Relaxed structures: P63/mmc InSe(0001) on P-3m1 CaZn2P2(0001)

1 cell of InSe(0001) on 1 of CaZn2P2(0001), with [1-210] along [11-20]; the film is strained by −0.5% and −0.5% in the plane and +0.4% along its normal. The learned potential PET-MAD placed the film on the substrate, for up to three pairs of terminations. DFT then relaxed up to 6 Å on each side of the interface, with the rest of the substrate held and the rest of the film rigid, and the same atoms of each slab alone.

The interface (4 Ca, 6 In, 8 P, 6 Se and 8 Zn atoms), relaxed in r2SCAN+rVV10:
32
Lattice="4.0037 0 0 -2.0019 3.4673 0 0 0 64" pbc="T T F"
Zn 2 1.157 7.018
P -0.003 2.312 7.374
Ca 4.003 0 9.287
P 2.002 1.155 11.057
Zn 0 2.312 11.754
Zn 2.002 1.156 13.562
P 0 2.312 14.266
Ca 0 0 16.053
P 2.002 1.156 17.839
Zn 0 2.312 18.544
Zn 2.002 1.156 20.352
P 0 2.312 21.056
Ca 0 0 22.843
P 2.002 1.156 24.63
Zn 0 2.312 25.334
Zn 2.002 1.156 27.142
P 0 2.312 27.84
Ca 4.003 0.001 29.624
P 1.998 1.159 31.48
Zn -0.003 2.314 31.94
Se -0.018 2.328 34.693
In 3.985 0.017 35.967
In 3.982 0.02 38.757
Se -0.022 2.331 40.031
Se 3.986 0.018 43.175
In -0.018 2.33 44.454
In -0.019 2.333 47.244
Se 3.985 0.022 48.525
Se -0.02 2.329 51.667
In 3.984 0.018 52.947
In 3.98 0.026 55.742
Se -0.021 2.337 57.023

The strained slab of P63/mmc InSe(0001) alone (6 In and 6 Se atoms), relaxed in r2SCAN+rVV10:
12
Lattice="4.0037 0 0 -2.0019 3.4673 0 0 0 35.84" pbc="T T F"
Se -0.023 2.341 6.747
In 3.981 0.028 8.029
In 3.971 0.034 10.822
Se -0.033 2.345 12.1
Se 3.976 0.032 15.244
In -0.028 2.344 16.524
In -0.03 2.347 19.314
Se 3.974 0.036 20.595
Se -0.031 2.343 23.737
In 3.973 0.032 25.016
In 3.97 0.04 27.812
Se -0.032 2.351 29.093
